Relaxed surfaces of NiMn2GaO6 (P1)

Miller indices refer to the conventional cell with roughly a = 5.3 Å, b = 5.5 Å, c = 5.4 Å, alpha = 53.4°, beta = 55.1°, gamma = 55.0°. A slab's termination, or an adsorbate's site, needn't be the most stable one. Unless it was free, the lattice is the bulk crystal's, which may come from another functional.

A (011) slab (3 Ga, 6 Mn, 3 Ni and 18 O atoms, net moment 15 μB), relaxed in r2SCAN with the first 10 atoms held:
30
Lattice="4.9594 0 0 -0.0026 5.333 0 0 0 23.7807" pbc="T T F"
O 4.152 1.108 10.765
O 3.306 3.77 10.832
Mn 2.48 0.203 11.186
Mn -0.001 2.888 11.174
O 1.531 1.78 11.822
O 0.984 4.389 11.806
Ni 0 0.594 12.635
Ga 2.479 3.227 12.657
O 4.235 2.531 13.002
O 3.144 5.158 13.016
O 0.883 1.591 7.243
O 1.644 4.266 7.187
Mn 2.451 0.647 7.512
Mn 0.092 3.334 7.52
O 3.501 2.16 8.071
O 4.021 4.877 8.095
Ga 0.009 1.001 8.956
Ni 2.484 3.693 8.954
O 1.754 0.247 9.505
O 0.674 2.876 9.504
O 0.843 0.721 14.381
O 1.678 3.422 14.359
Mn 4.919 2.534 14.827
Mn 2.441 5.175 14.83
O 3.392 1.332 15.498
O 3.955 4.122 15.547
Ga 0.076 0.262 16.136
Ni 2.341 2.903 16.191
O 0.59 2.093 16.522
O 1.697 4.776 16.53

A (111) slab (3 Ga, 6 Mn, 3 Ni and 18 O atoms, net moment 15 μB), relaxed in r2SCAN with the first 12 atoms held:
30
Lattice="4.9598 0 0 2.481 4.2954 0 0 0 27.3318" pbc="T T F"
Mn 7.415 4.277 11.192
Ni 4.936 2.845 11.64
O 1.47 0.075 12.493
O 4.108 1.228 12.493
O 1.79 2.936 12.492
Mn 2.456 1.412 13.42
Ga 7.417 4.276 13.93
O 3.18 0.062 14.703
O 0.926 1.461 14.703
O 3.264 2.714 14.702
Mn 4.938 2.844 15.692
Ni 2.458 1.412 16.14
Ni 7.415 4.276 7.659
O 4.046 1.553 8.097
O 6.498 2.72 8.097
O 4.262 4.26 8.097
Mn 4.935 2.845 9.012
Ga 2.455 1.413 9.23
O 5.683 1.472 10.26
O 3.372 2.883 10.26
O 5.75 4.179 10.26
O 4.258 1.488 16.975
O 6.452 2.933 16.975
O 4.104 4.11 16.974
Mn 7.418 4.275 18.032
Ga 4.938 2.844 18.352
O 5.598 1.314 19.201
O 3.283 3.037 19.201
O 5.933 4.18 19.201
Mn 2.458 1.412 19.696
